Relaxed surfaces of Ba5V5O14 (P-3m1)

Miller indices refer to the conventional cell with roughly a = 5.9 Å, c = 12.3 Å. A slab's termination, or an adsorbate's site, needn't be the most stable one. Unless it was free, the lattice is the bulk crystal's, which may come from another functional.

A (01-11) slab (20 Ba, 56 O and 20 V atoms, net moment 3.7 μB), relaxed in r2SCAN with the first 48 atoms held:
96
Lattice="5.7954 0 0 -2.8977 12.9835 0 0 0 33.7963" pbc="T T F"
Ba 2.898 7.072 12.515
O 0 6.512 12.774
Ba 0 9.815 13.169
O -1.563 12.11 13.179
O 1.563 12.11 13.179
V 0 0.567 13.388
O 2.898 9.556 13.455
O 2.898 4.519 13.582
O 1.469 2.051 13.702
O 4.326 2.051 13.702
V 2.898 2.954 14.211
V 2.898 11.247 14.374
V 0 6.547 14.541
O -1.427 7.461 15.047
O 1.427 7.461 15.047
O 0 4.983 15.198
O 2.898 12.948 15.291
V 2.898 8.915 15.373
O -1.563 10.399 15.57
O 1.563 10.399 15.57
Ba 0 12.656 15.586
O 2.898 2.984 15.974
Ba 0 2.449 16.226
Ba 2.898 5.711 16.667
Ba 0 8.974 17.13
O 2.898 8.413 17.389
O 1.563 1.028 17.794
O 4.232 1.028 17.794
Ba 2.898 11.717 17.784
V 2.898 2.469 18.003
O 0 11.458 18.069
O 0 6.42 18.197
O 1.428 3.953 18.316
O 4.367 3.953 18.316
V 0 4.856 18.826
V 2.898 0.166 18.989
V 2.898 8.448 19.156
O -1.47 9.363 19.661
O 1.47 9.363 19.661
O 2.898 6.885 19.812
O 2.898 1.866 19.906
V 0 10.817 19.988
Ba 0 1.575 20.201
O -1.335 12.301 20.185
O 1.335 12.301 20.185
O 0 4.886 20.589
Ba 2.898 4.351 20.841
Ba 0 7.613 21.282
Ba 0 4.942 8.12
O 2.898 4.808 8.225
Ba 2.898 8.07 8.626
O -1.314 10.147 8.673
O 1.314 10.147 8.673
O 0 7.485 8.754
V 0 11.604 8.953
O 0 2.584 9.079
O 1.425 0.037 9.241
O 4.371 0.037 9.241
V 0 0.967 9.605
V 0 9.263 9.662
V 2.898 4.668 9.949
O 1.444 5.533 10.459
O 4.352 5.533 10.459
O 2.898 3.161 10.694
V 0 6.986 10.722
O 0 10.953 10.734
O -1.34 8.447 10.878
O 1.34 8.447 10.878
Ba 2.898 10.837 10.919
O 0 1.067 11.374
Ba 2.898 0.597 11.574
Ba 0 3.755 12.033
Ba 2.902 10.856 21.719
O 0.008 10.313 22.071
Ba 2.898 0.549 22.416
O 1.318 2.941 22.484
O 4.432 2.99 22.467
O -0.005 0.386 22.617
V -0.004 4.42 22.652
O 1.433 5.885 22.9
O 4.384 5.905 22.897
O 2.91 8.445 23.028
V 2.903 6.762 23.434
V -0.035 2.141 23.666
V 0.021 10.44 23.873
O -1.519 11.304 24.262
O 1.536 11.345 24.282
V 2.933 12.811 24.445
O -0.005 3.936 24.59
O 4.47 1.237 24.693
O 1.302 1.183 24.767
Ba 2.881 3.245 24.759
O 0.056 8.959 24.851
O 2.909 6.752 25.233
Ba 0.003 6.345 25.275
Ba 2.896 9.394 25.448

A (11-20) slab (40 Ba, 112 O and 40 V atoms, net moment 8 μB), relaxed in r2SCAN with the first 80 atoms held:
192
Lattice="9.9825 0 0 0.0889 24.0084 0 0 0 27.3494" pbc="T T F"
O 3.343 0.102 12.226
V 6.649 1.602 12.226
O 8.291 2.246 12.226
Ba 3.328 2.836 12.226
V 9.97 3.495 12.226
O 1.517 4.777 12.226
Ba 6.67 5.16 12.226
V 0.022 6 12.226
Ba 3.353 6.865 12.226
O 8.51 7.214 12.226
V 0.057 8.537 12.226
Ba 6.694 9.152 12.226
O 1.729 9.769 12.226
V 3.376 10.41 12.226
O 6.708 11.92 12.226
Ba 10.014 11.993 12.226
O 3.387 12.106 12.226
V 6.693 13.606 12.226
O 8.335 14.25 12.226
Ba 3.373 14.84 12.226
V 10.014 15.5 12.226
O 1.561 16.781 12.226
Ba 6.715 17.164 12.226
V 0.066 18.005 12.226
Ba 3.397 18.87 12.226
O 8.554 19.218 12.226
V 0.101 20.542 12.226
Ba 6.739 21.156 12.226
O 1.774 21.774 12.226
V 3.42 22.414 12.226
O 6.753 23.924 12.226
Ba 10.059 23.997 12.226
O 9.228 4.748 13.56
O 0.804 7.24 13.561
O 9.272 16.752 13.56
O 0.848 19.244 13.561
O 0.843 2.243 13.695
O 5.834 2.243 13.654
O 4.192 9.757 13.653
O 9.183 9.757 13.696
O 0.887 14.247 13.695
O 5.878 14.247 13.654
O 4.237 21.761 13.653
O 9.228 21.761 13.696
O 4.236 4.748 13.789
O 5.795 7.24 13.789
O 4.281 16.752 13.789
O 5.84 19.244 13.789
O 8.334 0.102 15.124
V 1.657 1.602 15.124
O 3.3 2.246 15.124
Ba 8.319 2.836 15.124
V 4.978 3.495 15.124
O 6.508 4.777 15.124
Ba 1.679 5.16 15.124
V 5.013 6 15.124
Ba 8.344 6.865 15.124
O 3.518 7.214 15.124
V 5.048 8.537 15.124
Ba 1.703 9.152 15.124
O 6.721 9.769 15.124
V 8.367 10.41 15.124
O 1.717 11.92 15.124
Ba 5.023 11.993 15.124
O 8.379 12.106 15.124
V 1.702 13.606 15.124
O 3.344 14.25 15.124
Ba 8.364 14.84 15.124
V 5.023 15.5 15.124
O 6.553 16.781 15.124
Ba 1.724 17.164 15.124
V 5.057 18.005 15.124
Ba 8.388 18.87 15.124
O 3.563 19.218 15.124
V 5.093 20.542 15.124
Ba 1.747 21.156 15.124
O 6.765 21.774 15.124
V 8.412 22.414 15.124
O 1.761 23.924 15.124
Ba 5.068 23.997 15.124
O 4.11 4.673 8.15
O 5.928 7.239 8.145
O 4.154 16.678 8.15
O 5.972 19.243 8.145
O 0.878 2.495 8.22
O 9.152 9.491 8.208
O 0.922 14.5 8.22
O 9.197 21.495 8.208
V 5.025 5.998 9.107
V 5.069 18.002 9.107
O 6.557 4.637 9.248
O 3.459 7.328 9.237
O 6.602 16.641 9.248
O 3.503 19.332 9.237
O 7.973 0.069 9.254
Ba 8.415 2.715 9.343
V 8.248 10.364 9.344
O 1.947 11.938 9.275
O 8.017 12.074 9.254
Ba 8.46 14.719 9.343
V 8.292 22.368 9.344
O 1.992 23.943 9.275
V 1.764 1.635 9.37
V 4.956 3.572 9.414
Ba 1.873 5.097 9.387
Ba 8.158 6.932 9.397
V 5.051 8.432 9.421
Ba 1.591 9.268 9.359
V 1.808 13.639 9.37
V 5 15.576 9.414
Ba 1.918 17.101 9.387
Ba 8.202 18.936 9.397
V 5.095 20.436 9.421
Ba 1.635 21.272 9.359
O 3.411 2.265 9.491
O 6.612 9.69 9.47
O 3.455 14.269 9.491
O 6.656 21.694 9.47
Ba 5.069 11.991 9.696
Ba 5.114 23.995 9.696
O 4.269 4.812 10.696
O 5.76 7.187 10.7
O 4.154 9.757 10.749
O 4.313 16.816 10.696
O 5.804 19.191 10.7
O 4.198 21.761 10.749
O 5.856 2.245 10.762
O 9.272 4.731 10.807
O 0.767 7.257 10.802
O 9.11 9.887 10.845
O 5.9 14.249 10.762
O 9.316 16.736 10.807
O 0.811 19.261 10.802
O 9.155 21.891 10.845
O 0.908 2.125 10.86
O 0.952 14.13 10.86
O 5.899 2.125 16.49
O 4.28 4.731 16.542
O 5.758 7.257 16.547
O 4.119 9.887 16.504
O 5.943 14.13 16.49
O 4.325 16.736 16.542
O 5.803 19.261 16.547
O 4.164 21.891 16.504
O 0.864 2.245 16.587
O 0.769 7.187 16.649
O 9.145 9.757 16.6
O 0.909 14.249 16.587
O 0.813 19.191 16.649
O 9.189 21.761 16.6
O 9.26 4.812 16.653
O 9.304 16.816 16.653
Ba 0.078 11.991 17.653
Ba 0.122 23.995 17.653
O 8.402 2.265 17.858
V 9.947 3.572 17.936
V 0.06 8.432 17.928
O 1.62 9.69 17.879
O 8.447 14.269 17.858
V 9.992 15.576 17.936
V 0.104 20.436 17.928
O 1.665 21.694 17.879
V 6.755 1.635 17.979
Ba 3.424 2.715 18.007
Ba 6.865 5.097 17.962
Ba 3.167 6.932 17.952
Ba 6.582 9.268 17.99
V 3.256 10.364 18.006
V 6.799 13.639 17.979
Ba 3.468 14.719 18.007
Ba 6.909 17.101 17.962
Ba 3.211 18.936 17.952
Ba 6.626 21.272 17.99
V 3.301 22.368 18.006
O 2.981 0.069 18.096
O 1.566 4.637 18.101
O 8.45 7.328 18.112
O 6.939 11.938 18.074
O 3.026 12.074 18.096
O 1.611 16.641 18.101
O 8.494 19.332 18.112
O 6.983 23.943 18.074
V 0.033 5.998 18.243
V 0.078 18.002 18.243
O 5.869 2.495 19.13
O 4.161 9.491 19.141
O 5.914 14.5 19.13
O 4.205 21.495 19.141
O 9.101 4.673 19.2
O 0.937 7.239 19.205
O 9.146 16.678 19.2
O 0.981 19.243 19.205

A (01-11) slab (20 Ba, 56 O and 20 V atoms, net moment 4.9 μB), relaxed in r2SCAN with the first 50 atoms held:
96
Lattice="5.7954 0 0 -2.8977 12.9835 0 0 0 33.8181" pbc="T T F"
Ba 2.898 11.629 12.074
Ba 2.898 1.908 12.515
Ba 0 5.171 12.978
O 2.898 4.61 13.237
Ba 2.898 7.913 13.632
O -1.334 10.208 13.642
O 1.334 10.208 13.642
O 0 7.654 13.917
V 0 11.649 13.851
O 0 2.617 14.045
O 1.428 0.149 14.164
O 4.367 0.149 14.164
V 0 1.052 14.674
V 0 9.346 14.837
V 2.898 4.645 15.004
O 1.47 5.56 15.509
O 4.325 5.56 15.509
O 2.898 3.081 15.66
V 0 7.014 15.836
O 0 11.046 15.754
O -1.335 8.498 16.033
O 1.335 8.498 16.033
Ba 2.898 10.755 16.049
O 0 1.083 16.437
Ba 2.898 0.548 16.689
Ba 0 3.809 17.13
Ba 2.898 7.072 17.592
O 0 6.512 17.852
Ba 0 9.815 18.246
O -1.563 12.11 18.257
O 1.563 12.11 18.257
V 0 0.567 18.466
O 2.898 9.556 18.532
O 2.898 4.519 18.66
O 1.469 2.051 18.779
O 4.326 2.051 18.779
V 2.898 2.954 19.288
V 2.898 11.247 19.452
V 0 6.547 19.619
O -1.427 7.461 20.124
O 1.427 7.461 20.124
O 0 4.983 20.275
O 2.898 12.948 20.368
V 2.898 8.915 20.451
O -1.563 10.399 20.647
O 1.563 10.399 20.647
Ba 0 12.656 20.664
O 2.898 2.984 21.052
Ba 0 2.449 21.303
Ba 2.898 5.711 21.744
Ba 0 0.134 8.388
Ba 2.898 3.194 8.488
O 0 2.818 8.597
O 2.898 0.582 9.017
Ba 0 6.275 9.043
O -1.576 8.301 9.106
O 1.576 8.301 9.106
O 2.898 5.561 9.209
V 2.898 9.667 9.394
O -1.538 11.211 9.571
O 1.538 11.211 9.571
V 0 12.061 9.96
V 2.898 7.363 10.158
V 0 2.785 10.373
O 0 1.132 10.865
O 1.486 3.608 10.882
O 4.309 3.608 10.882
V 2.898 5.061 11.168
O 2.898 9.11 11.218
O 1.555 6.524 11.342
O 4.241 6.524 11.342
Ba 0 8.933 11.411
O 0 12.192 11.769
Ba 0 8.924 22.236
O 2.898 8.436 22.458
Ba 2.898 11.626 22.919
O 1.561 1.074 22.95
O 4.234 1.074 22.95
V 2.898 2.503 23.12
O 0 11.513 23.076
O 0 6.35 23.16
O 1.454 3.985 23.347
O 4.342 3.985 23.347
V 0 4.836 23.869
V 2.898 0.225 24.157
V 2.898 8.537 24.228
O -1.473 9.484 24.598
O 1.473 9.484 24.598
O 2.898 6.921 24.769
V 0 10.849 24.893
O 2.898 2.058 25.044
Ba 0 1.366 25.232
O -1.304 12.31 25.185
O 1.304 12.31 25.185
O 0 4.706 25.584
Ba 2.898 4.585 25.707

A (10-10) slab (30 Ba, 84 O and 30 V atoms, net moment 6 μB), relaxed in r2SCAN with the first 48 atoms held:
144
Lattice="11.5428 0 0 -5.733 12.0042 0 0 0 29.2047" pbc="T T F"
V 2.84 1.617 12.926
V 8.612 1.617 12.926
Ba 2.859 5.175 12.93
Ba 8.63 5.175 12.93
Ba -2.892 9.168 12.935
Ba 2.88 9.168 12.935
O -0.001 9.773 12.912
O 5.771 9.773 12.912
O -2.88 11.935 12.937
O 2.892 11.935 12.937
O -0.031 4.763 13.061
O 5.741 4.763 13.061
O 4.26 2.263 13.749
O 10.032 2.263 13.749
O 1.419 2.26 13.751
O 7.19 2.26 13.751
O 1.317 7.257 13.839
O 7.089 7.257 13.839
O -1.322 7.231 13.85
O 4.45 7.231 13.85
Ba 5.712 0.007 14.597
Ba 11.484 0.007 14.597
V -0.059 3.514 14.59
V 5.712 3.514 14.59
V -0.029 6.019 14.603
V 5.742 6.019 14.603
V 0.001 8.556 14.616
V 5.773 8.556 14.616
O -1.371 4.768 15.369
O 1.264 4.797 15.356
O 4.401 4.768 15.369
O 7.035 4.797 15.356
O -4.324 9.79 15.453
O -1.477 9.777 15.455
O 1.448 9.79 15.453
O 4.294 9.777 15.455
O -0.023 7.261 16.148
O 5.748 7.261 16.148
O 2.843 0.123 16.281
O 8.614 0.123 16.281
O -0.057 2.264 16.293
O 5.714 2.264 16.293
Ba 2.83 2.858 16.269
Ba 8.602 2.858 16.269
Ba -2.92 6.887 16.273
Ba 2.851 6.887 16.273
V -2.9 10.432 16.279
V 2.872 10.432 16.279
Ba -0.106 9.279 7.929
Ba 5.666 9.279 7.929
O 2.799 4.839 8.058
O 8.57 4.839 8.058
Ba -0.016 5.112 8.097
Ba 5.755 5.112 8.097
V -0.049 1.523 8.172
V 5.722 1.523 8.172
O -2.75 9.739 8.17
O 3.021 9.739 8.17
O -5.52 11.833 8.179
O 0.251 11.833 8.179
O 4.239 2.284 8.711
O 10.011 2.284 8.711
O 1.372 2.428 8.782
O 7.143 2.428 8.782
O -1.526 7.258 8.843
O 1.462 7.331 8.836
O 4.246 7.258 8.843
O 7.233 7.331 8.836
V 2.82 3.542 9.478
V 8.591 3.542 9.478
V -2.886 6.045 9.507
V 2.886 6.045 9.507
V -2.97 8.525 9.48
V 2.801 8.525 9.48
Ba -3.005 11.959 9.553
Ba 2.766 11.959 9.553
O -1.579 4.737 10.266
O 4.193 4.737 10.266
O 1.539 4.83 10.329
O 7.311 4.83 10.329
O -4.414 9.732 10.449
O 1.357 9.732 10.449
O -1.448 9.799 10.535
O 4.323 9.799 10.535
O -2.874 7.261 11.081
O 2.897 7.261 11.081
O 2.847 2.275 11.308
O 8.619 2.275 11.308
Ba -0.042 2.859 11.281
Ba 5.73 2.859 11.281
Ba -0.007 6.921 11.271
Ba 5.764 6.921 11.271
V -0.015 10.429 11.292
V 5.757 10.429 11.292
O 0.027 0.111 11.372
O 5.799 0.111 11.372
O -0.049 11.942 17.846
O 5.722 11.942 17.846
V -0.073 1.62 17.912
V 5.698 1.62 17.912
Ba -0.059 5.154 17.944
Ba 5.712 5.154 17.944
Ba -0.019 9.171 17.92
Ba 5.752 9.171 17.92
O -2.906 9.763 17.899
O 2.866 9.763 17.899
O 2.808 4.743 18.143
O 8.579 4.743 18.143
O 1.306 2.274 18.749
O 4.292 2.28 18.676
O 7.077 2.274 18.749
O 10.063 2.28 18.676
O -1.539 7.246 18.927
O 4.233 7.246 18.927
O 1.547 7.269 18.863
O 7.318 7.269 18.863
Ba 2.894 0.06 19.607
Ba 8.666 0.06 19.607
V 2.721 3.55 19.748
V 8.492 3.55 19.748
V 2.849 6.023 19.707
V 8.62 6.023 19.707
V -2.897 8.536 19.715
V 2.875 8.536 19.715
O -1.62 4.749 20.403
O 1.398 4.723 20.383
O 4.151 4.749 20.403
O 7.17 4.723 20.383
O -1.488 9.656 20.445
O 4.283 9.656 20.445
O -4.363 9.748 20.452
O 1.409 9.748 20.452
O 5.46 0.24 20.995
O 11.231 0.24 20.995
O 2.873 2.308 20.999
O 8.644 2.308 20.999
V -0.045 10.542 21.025
V 5.726 10.542 21.025
Ba -0.059 6.985 21.109
Ba 5.712 6.985 21.109
O -3.003 7.249 21.152
O 2.769 7.249 21.152
Ba -0.178 2.771 21.284
Ba 5.593 2.771 21.284

A (01-12) slab (30 Ba, 84 O and 30 V atoms, net moment 6.9 μB), relaxed in r2SCAN with the first 66 atoms held:
144
Lattice="11.5428 0 0 -0.0095 15.6534 0 0 0 28.7288" pbc="T T F"
V 5.712 9.11 12.117
V 11.484 9.11 12.117
O 1.419 7.609 12.276
O 4.26 7.61 12.273
O 7.19 7.609 12.276
O 10.032 7.61 12.273
O 1.394 2.038 12.614
O 4.319 2.046 12.605
O 7.165 2.038 12.614
O 10.09 2.046 12.605
V 2.872 0.562 12.752
V 8.644 0.562 12.752
V 5.743 3.068 12.827
V 11.514 3.068 12.827
O 1.54 14.707 13.012
O 4.179 14.72 12.987
O 7.311 14.707 13.012
O 9.951 14.72 12.987
O 2.853 5.299 13.142
O 8.625 5.299 13.142
Ba 5.721 12.539 13.622
Ba 11.492 12.539 13.622
Ba 2.83 9.681 13.826
Ba 8.602 9.681 13.826
O 2.831 12.307 13.986
O 8.602 12.307 13.986
O 5.714 9.24 14.225
O 11.486 9.24 14.225
Ba 5.712 6.42 14.368
Ba 11.484 6.42 14.368
V 2.833 14.259 14.366
V 8.604 14.259 14.366
O 5.732 3.622 14.507
O 11.503 3.622 14.507
O 2.848 0.549 14.757
O 8.62 0.549 14.757
Ba 2.841 3.172 14.913
Ba 8.613 3.172 14.913
Ba 5.723 0.342 15.094
Ba 11.494 0.342 15.094
O 2.843 7.589 15.587
O 8.614 7.589 15.587
O 4.126 13.802 15.727
O 9.897 13.802 15.727
O 1.491 13.788 15.756
O 7.262 13.788 15.756
V 5.702 9.804 15.897
V 11.473 9.804 15.897
V 2.803 12.326 15.961
V 8.574 12.326 15.961
O 1.351 10.827 16.116
O 4.28 10.826 16.119
O 7.122 10.827 16.116
O 10.052 10.826 16.119
O 1.409 5.262 16.448
O 7.181 5.262 16.448
O 4.256 5.254 16.458
O 10.027 5.254 16.458
V 5.734 3.779 16.595
V 11.506 3.779 16.595
V 2.833 6.284 16.671
V 8.605 6.284 16.671
O 1.279 2.283 16.83
O 7.05 2.283 16.83
O 4.411 2.271 16.856
O 10.183 2.271 16.856
O 2.88 1.462 8.41
O 8.651 1.462 8.41
O 1.423 14.566 8.944
O 4.306 14.565 8.949
O 7.195 14.566 8.944
O 10.078 14.565 8.949
V -0.007 13.124 9.054
V 5.764 13.124 9.054
V 2.864 15.569 9.076
V 8.636 15.569 9.076
O 1.274 11.644 9.196
O 4.441 11.633 9.223
O 7.046 11.644 9.196
O 10.212 11.633 9.223
Ba 2.835 9.691 9.707
Ba 8.606 9.691 9.707
O 5.726 9.009 10.099
O 11.497 9.009 10.099
Ba 5.73 6.508 10.171
Ba 11.501 6.508 10.171
O 2.848 5.985 10.375
O 8.619 5.985 10.375
V 5.72 11.03 10.453
V 11.491 11.03 10.453
Ba 2.853 3.183 10.633
Ba 8.624 3.183 10.633
O 2.865 0.38 10.783
O 8.636 0.38 10.783
O 5.744 12.99 10.999
O 11.515 12.99 10.999
Ba 5.737 15.607 11.11
Ba 11.509 15.607 11.11
Ba 2.852 12.9 11.17
Ba 8.623 12.9 11.17
O 5.751 4.228 11.495
O 11.523 4.228 11.495
O 4.38 10.529 11.849
O 10.151 10.529 11.849
O 1.264 10.551 11.847
O 7.036 10.551 11.847
V 2.841 6.588 12.042
V 8.612 6.588 12.042
O 5.707 8.668 17.256
O 11.479 8.668 17.256
Ba 2.823 15.618 17.538
Ba 8.595 15.618 17.538
Ba 5.702 12.876 17.634
Ba 11.474 12.876 17.634
O 5.702 15.508 17.729
O 11.474 15.508 17.729
O 2.819 12.448 17.935
O 8.59 12.448 17.935
Ba 2.817 9.658 18.083
Ba 8.588 9.658 18.083
V 5.728 1.809 18.255
V 11.5 1.809 18.255
O 2.825 6.87 18.345
O 8.596 6.87 18.345
O 5.732 3.839 18.617
O 11.504 3.839 18.617
Ba 5.718 6.349 18.556
Ba 11.489 6.349 18.556
Ba 2.842 3.177 18.971
Ba 8.613 3.177 18.971
O 1.268 1.222 19.48
O 4.416 1.22 19.499
O 7.04 1.222 19.48
O 10.187 1.22 19.499
V 2.817 12.932 19.64
V 8.589 12.932 19.64
V 5.707 15.406 19.633
V 11.478 15.406 19.633
O 1.372 13.919 19.763
O 4.261 13.92 19.763
O 7.144 13.919 19.763
O 10.032 13.92 19.763
O 2.817 11.399 20.324
O 8.588 11.399 20.324
